Relaxed structures: InGa3C3

Films of InGa3C3 with (11-20) faces were cut to different thicknesses. Each has the bulk's composition, and bare surfaces. Indices refer to the conventional cell of the ordered crystal (P-6m2). The in-plane lattice was held at the bulk's, and all atoms relaxed.

The (11-20) surface of InGa3C3 (P-6m2), 3.4 Å film, relaxed in PBEsol (GPAW):
14
Lattice="9.7364 0 0 0 5.9741 0 0 0 14.7246" pbc="T T F"
Ga 0 5.051 6.416
In 4.868 5.165 6.409
C 2.788 5.26 6.433
C 6.949 5.26 6.433
C 0 1.051 6.583
Ga 2.082 1.054 6.9
Ga 7.654 1.054 6.9
Ga 2.082 4.041 7.825
Ga 7.654 4.041 7.825
C 0 4.039 8.142
Ga 0 2.064 8.309
In 4.868 2.178 8.316
C 2.788 2.273 8.291
C 6.949 2.273 8.291

The (11-20) surface of InGa3C3 (P-6m2), 5.2 Å film, relaxed in PBEsol (GPAW):
21
Lattice="9.7364 0 0 0 5.9741 0 0 0 16.4491" pbc="T T F"
In 4.868 4.901 6.245
C 0 1.265 6.345
C 2.802 4.892 6.395
C 6.935 4.892 6.395
Ga 2.033 0.748 6.579
Ga 7.703 0.748 6.579
Ga 0 3.195 6.687
Ga 0 0.436 8.225
In 4.868 1.693 8.225
C 2.712 1.935 8.225
C 7.024 1.935 8.225
Ga 2.408 4.023 8.225
Ga 7.328 4.023 8.225
C 0 4.417 8.225
Ga 0 3.195 9.762
Ga 2.033 0.748 9.87
Ga 7.703 0.748 9.87
C 0 1.265 10.104
C 2.802 4.892 10.054
C 6.935 4.892 10.054
In 4.868 4.901 10.205

The (11-20) surface of InGa3C3 (P-6m2), 6.9 Å film, relaxed in PBEsol (GPAW):
28
Lattice="9.7364 0 0 0 5.9741 0 0 0 18.1737" pbc="T T F"
In 4.868 4.948 6.349
C 0 1.141 6.426
C 2.811 4.901 6.436
C 6.925 4.901 6.436
Ga 2.043 0.738 6.614
Ga 7.693 0.738 6.614
Ga 0 3.047 6.755
In 4.868 1.841 8.065
C 2.744 1.979 8.1
C 6.992 1.979 8.1
Ga 2.353 4.016 8.218
Ga 7.383 4.016 8.218
C 0 4.302 8.203
Ga 0 0.284 8.294
Ga 0 3.271 9.88
Ga 2.353 1.029 9.955
Ga 7.383 1.029 9.955
C 0 1.315 9.971
In 4.868 4.828 10.109
C 2.744 4.966 10.074
C 6.992 4.966 10.074
Ga 0 0.06 11.419
Ga 2.043 3.725 11.56
Ga 7.693 3.725 11.56
C 2.811 1.914 11.738
C 6.925 1.914 11.738
C 0 4.128 11.748
In 4.868 1.961 11.824

The (11-20) surface of InGa3C3 (P-6m2), 8.6 Å film, relaxed in PBEsol (GPAW):
35
Lattice="9.7364 0 0 0 5.9741 0 0 0 19.8983" pbc="T T F"
In 4.868 4.917 6.298
C 0 1.078 6.418
C 2.829 4.918 6.428
C 6.907 4.918 6.428
Ga 2.055 0.74 6.62
Ga 7.682 0.74 6.62
Ga 0 2.949 6.85
C 2.739 1.984 8.122
C 6.997 1.984 8.122
In 4.868 1.892 8.153
Ga 2.332 4.011 8.187
Ga 7.404 4.011 8.187
Ga 0 0.215 8.293
C 0 4.236 8.258
Ga 2.288 1.016 9.949
Ga 7.448 1.016 9.949
C 0 1.235 9.949
Ga 0 3.198 9.949
C 2.749 4.974 9.949
In 4.868 4.977 9.949
C 6.987 4.974 9.949
Ga 0 0.215 11.605
C 0 4.236 11.64
In 4.868 1.892 11.745
Ga 2.332 4.011 11.711
Ga 7.404 4.011 11.711
C 2.739 1.984 11.776
C 6.997 1.984 11.776
Ga 0 2.949 13.049
Ga 2.055 0.74 13.279
Ga 7.682 0.74 13.279
C 0 1.078 13.48
C 2.829 4.918 13.471
C 6.907 4.918 13.471
In 4.868 4.917 13.6
